Relaxed surfaces of Nb3Ti5N10 (Amm2)

Miller indices refer to the conventional cell with roughly a = 4.2 Å, b = 4.2 Å, c = 21.5 Å. A slab's termination, or an adsorbate's site, needn't be the most stable one. Unless it was free, the lattice is the bulk crystal's, which may come from another functional.

A (001) slab (10 N, 3 Nb and 5 Ti atoms), relaxed in r2SCAN with the first 4 atoms held:
18
Lattice="4.1723 0 0 0 4.2433 0 0 0 23.6053" pbc="T T F"
N 2.086 0 11.803
Ti 2.086 2.122 11.808
Ti 0 0 11.852
N 0 2.122 11.889
N 0 2.122 7.35
N 2.086 0 7.478
Ti 0 0 7.742
Nb 2.086 2.122 7.73
N 0 0 9.679
Nb 2.086 0 9.698
N 2.086 2.122 9.712
N 0 0 13.918
Ti 0 2.122 13.884
N 2.086 2.122 13.967
Nb 0 0 15.829
Ti 2.086 2.122 15.828
N 0 2.122 15.989
N 2.086 0 16.257

A (100) slab (30 N, 9 Nb and 15 Ti atoms), relaxed in r2SCAN with the first 18 atoms held:
54
Lattice="4.1723 0 0 -2.0862 10.7567 0 0 0 25.3883" pbc="T T F"
N 2.086 0.953 11.633
Nb 0 1.335 11.633
N 0 3.268 11.633
Ti 0 5.317 11.633
N 2.086 5.365 11.633
N 0 7.488 11.633
Nb 2.086 7.466 11.633
Ti 0 9.505 11.633
N 2.086 9.674 11.633
N 0 1.167 13.755
Ti 2.086 1.292 13.755
N 2.086 3.206 13.755
Ti 0 3.283 13.755
N 0 5.279 13.755
Ti 2.086 5.36 13.755
N 2.086 7.436 13.755
Nb 2.086 9.438 13.755
N 0 9.779 13.755
N 0 7.502 7.176
N 2.086 9.624 7.299
N 2.086 0.884 7.369
N 0 3.22 7.404
Nb 0 1.333 7.453
Ti 0 5.192 7.538
N 2.086 5.432 7.476
Ti 0 9.632 7.514
Nb 2.086 7.446 7.571
N 0 1.12 9.472
Ti 2.086 1.282 9.52
N 0 5.262 9.468
N 2.086 7.432 9.496
Nb 2.086 9.5 9.518
N 0 9.75 9.492
Ti 0 3.217 9.587
N 2.086 3.208 9.554
Ti 2.086 5.198 9.564
Ti 0 5.456 15.831
N 0 7.493 15.847
N 2.086 0.986 15.892
Nb 0 1.275 15.882
N 0 3.222 15.919
N 2.086 5.385 15.897
Nb 2.086 7.514 15.891
Ti 0 9.495 15.885
N 2.086 9.702 15.903
Ti 2.086 1.202 17.865
Ti 0 3.311 17.868
N 0 5.225 17.878
Ti 2.086 5.439 17.855
Nb 2.086 9.384 17.941
N 0 1.188 18.002
N 2.086 7.45 18.041
N 0 9.871 18.037
N 2.086 3.23 18.211

A (010) slab (50 N, 15 Nb and 25 Ti atoms), relaxed in r2SCAN:
90
Lattice="4.2433 0 0 0 21.5135 0 0 0 23.1247" pbc="T T F"
N 2.122 3.16 7.088
N 0 18.369 7.119
N 0 1.06 7.276
N 2.122 20.394 7.308
N 2.122 7.554 7.427
N 0 9.868 7.419
N 2.122 11.705 7.421
Ti 0 11.955 7.446
N 0 14.058 7.414
Nb 2.122 1.126 7.489
Nb 0 3.274 7.542
N 0 5.272 7.457
Ti 2.122 5.704 7.495
Ti 2.122 9.526 7.454
Ti 0 15.936 7.475
N 2.122 16.316 7.462
Ti 2.122 18.214 7.538
Nb 0 20.32 7.466
N 0 3.229 9.429
N 2.122 5.512 9.43
N 2.122 9.641 9.434
N 0 11.858 9.423
Nb 2.122 12.067 9.444
N 0 16.13 9.415
N 2.122 18.286 9.434
N 0 20.492 9.444
N 2.122 0.986 9.453
Ti 0 1.163 9.5
Ti 0 5.563 9.511
N 0 7.51 9.525
Nb 0 9.454 9.455
Nb 0 14.026 9.54
N 2.122 14.069 9.529
Ti 2.122 16.108 9.502
Ti 2.122 20.24 9.486
Ti 2.122 7.545 9.581
N 0 1.029 11.562
Nb 2.122 1.262 11.562
Nb 0 3.22 11.562
N 2.122 3.285 11.562
N 0 5.341 11.562
Ti 2.122 5.487 11.562
N 2.122 7.523 11.562
Ti 2.122 9.54 11.562
N 0 9.84 11.562
N 2.122 11.709 11.562
Ti 0 11.985 11.562
N 0 14.044 11.562
Ti 0 16.183 11.562
N 2.122 16.244 11.562
N 0 18.235 11.562
Ti 2.122 18.253 11.562
Nb 0 20.173 11.562
N 2.122 20.368 11.562
Ti 2.122 7.545 13.544
Ti 0 1.163 13.625
Ti 0 5.563 13.613
N 0 7.51 13.599
Nb 0 14.026 13.585
N 2.122 14.069 13.595
Ti 2.122 16.108 13.623
Ti 2.122 20.24 13.639
N 2.122 0.986 13.672
N 0 3.229 13.695
N 2.122 5.512 13.694
Nb 0 9.454 13.67
N 2.122 9.641 13.691
N 0 11.858 13.702
Nb 2.122 12.067 13.68
N 0 16.13 13.71
N 2.122 18.286 13.69
N 0 20.492 13.681
Nb 2.122 1.126 15.636
Nb 0 3.274 15.583
Ti 2.122 5.704 15.629
Ti 0 15.936 15.649
Ti 2.122 18.214 15.587
N 0 5.272 15.667
N 2.122 7.554 15.698
Ti 2.122 9.526 15.671
N 0 9.868 15.706
N 2.122 11.705 15.704
Ti 0 11.955 15.679
N 0 14.058 15.71
N 2.122 16.316 15.662
Nb 0 20.32 15.659
N 0 1.06 15.849
N 2.122 20.394 15.817
N 2.122 3.16 16.037
N 0 18.369 16.005

A (011) slab (60 N, 18 Nb and 30 Ti atoms), relaxed in r2SCAN with the first 38 atoms held:
108
Lattice="8.4866 0 0 0 10.9572 0 0 0 27.068" pbc="T T F"
N 0 2.812 11.486
N 4.243 2.812 11.486
Ti 0 4.943 11.899
Ti 4.243 4.943 11.899
N 2.122 4.98 11.906
N 6.365 4.98 11.906
Ti 2.122 6.94 12.286
Ti 6.365 6.94 12.286
N 0 6.955 12.289
N 4.243 6.955 12.289
Nb 0 8.852 12.657
Nb 4.243 8.852 12.657
N 2.122 9.017 12.689
N 6.365 9.017 12.689
N 0 0.268 13.118
N 4.243 0.268 13.118
Nb 2.122 0.501 13.163
Nb 6.365 0.501 13.163
Nb 0 2.436 13.538
Nb 4.243 2.436 13.538
N 2.122 2.466 13.544
N 6.365 2.466 13.544
N 0 4.498 13.938
Ti 2.122 4.504 13.939
N 4.243 4.498 13.938
Ti 6.365 4.504 13.939
N 2.122 6.618 14.349
N 6.365 6.618 14.349
Ti 2.122 8.497 14.713
Ti 6.365 8.497 14.713
N 0 8.83 14.778
N 4.243 8.83 14.778
N 2.122 10.726 15.146
N 6.365 10.726 15.146
Ti 0 0.037 15.198
Ti 4.243 0.037 15.198
N 0 2.018 15.582
N 4.243 2.018 15.582
N 0 3.993 7.336
Ti 0 5.798 7.871
N 2.207 5.932 7.859
N 6.28 5.932 7.859
Ti 4.243 6.069 7.997
N 0 7.905 7.996
N 4.243 7.93 8.049
Ti 2.029 7.809 8.392
Ti 6.457 7.809 8.392
N 2.125 9.919 8.525
N 6.362 9.919 8.525
Nb 0 9.843 8.736
Nb 4.243 9.852 8.733
N 4.243 1.035 8.86
N 0 1.07 8.968
Nb 0 3.224 8.988
Nb 2.151 1.102 9.151
Nb 6.335 1.102 9.151
N 2.156 3.167 9.23
N 6.33 3.167 9.23
Nb 4.243 3.055 9.588
N 0 5.208 9.729
N 4.243 5.23 9.769
Ti 2.147 5.28 9.825
Ti 6.34 5.28 9.825
N 2.092 7.383 10.225
N 6.394 7.383 10.225
Ti 2.11 9.337 10.667
Ti 6.377 9.337 10.667
N 0 9.581 10.654
N 4.243 9.583 10.676
N 2.115 0.597 11.046
N 6.371 0.597 11.046
Ti 4.243 0.8 11.093
Ti 0 0.97 11.148
Ti 4.243 4.086 16.001
Ti 0 4.214 15.961
N 2.11 4.165 16.047
N 6.376 4.165 16.047
N 4.243 6.142 16.303
N 0 6.154 16.305
Ti 2.241 6.167 16.292
Ti 6.246 6.167 16.292
Nb 0 7.971 16.692
Nb 4.243 8.075 16.733
N 2.109 8.189 16.797
N 6.378 8.189 16.797
N 0 10.427 17.333
N 4.243 10.505 17.291
Nb 2.086 10.679 17.347
Nb 6.4 10.679 17.347
Nb 0 1.733 17.457
N 2.069 1.675 17.879
N 6.417 1.675 17.879
N 0 3.709 17.929
N 4.243 3.675 17.948
Nb 4.243 1.672 18.023
Ti 2.088 3.908 17.96
Ti 6.398 3.908 17.96
N 2.138 5.788 18.342
N 6.349 5.788 18.342
Ti 2.222 7.646 18.722
Ti 6.264 7.646 18.722
N 0 7.899 18.823
N 4.243 7.956 18.838
Ti 0 9.663 19.17
N 2.063 9.775 19.226
N 6.423 9.775 19.226
Ti 4.243 10.028 19.262
N 4.243 0.866 19.706
